Relaxed structures: R-3m Bi2Se3(0001) on P63/mmc Li3As(0001)

1 cell of Bi2Se3(0001) on 1 of Li3As(0001), with [2-1-10] along [11-20]; the film is strained by +4.8% and +4.8% in the plane and −5.3% along its normal. The learned potential PET-MAD placed the film on the substrate, for up to three pairs of terminations. DFT then relaxed up to 6 Å on each side of the interface, with the rest of the substrate held and the rest of the film rigid, and the same atoms of each slab alone.

The interface (6 As, 6 Bi, 18 Li and 9 Se atoms), relaxed in r2SCAN+rVV10:
39
Lattice="4.3449 0 0 -2.1725 3.7628 0 0 0 64" pbc="T T F"
Li 2.174 1.254 7.705
As 0 2.508 8.851
Li 2.172 3.762 8.967
Li 2.169 1.252 10.195
Li -0.004 2.509 11.457
Li 0 0 12.736
As 2.173 1.254 12.736
Li 0 2.509 14.02
Li 2.173 1.254 15.325
Li 0 0 16.61
As 0 2.509 16.61
Li 2.173 1.254 17.894
Li 0 2.509 19.199
Li 0 0 20.483
As 2.173 1.254 20.483
Li 0 2.509 21.768
Li 2.173 1.254 23.073
Li 0 0 24.358
As 0 2.509 24.358
Li 2.17 1.256 25.641
Li 0.016 2.5 26.994
As 2.167 1.258 28.205
Li 4.322 0.015 28.432
Li 0.033 2.5 29.664
Se 2.155 3.751 31.337
Bi 2.174 1.238 32.863
Se -0.021 2.498 34.592
Bi 2.141 3.759 36.493
Se 2.141 1.251 37.948
Se -0.031 2.506 40.555
Bi 2.141 3.761 42.01
Se 2.14 1.251 43.859
Bi -0.032 2.505 45.709
Se 2.141 3.759 47.164
Se 2.141 1.251 49.771
Bi -0.032 2.506 51.226
Se 4.312 0.003 53.052
Bi 2.139 1.258 54.915
Se -0.033 2.516 56.341

The strained slab of R-3m Bi2Se3(0001) alone (6 Bi and 9 Se atoms), relaxed in r2SCAN+rVV10:
15
Lattice="4.3449 0 0 -2.1725 3.7628 0 0 0 38.4" pbc="T T F"
Se 2.162 3.741 6.684
Bi 2.161 1.233 8.125
Se -0.011 2.486 9.98
Bi 2.154 3.742 11.833
Se 2.154 1.233 13.288
Se -0.018 2.489 15.895
Bi 2.154 3.744 17.35
Se 2.154 1.234 19.2
Bi -0.019 2.487 21.05
Se 2.154 3.742 22.505
Se 2.154 1.234 25.112
Bi -0.018 2.489 26.567
Se 2.153 3.749 28.392
Bi 2.152 1.241 30.256
Se -0.02 2.498 31.681
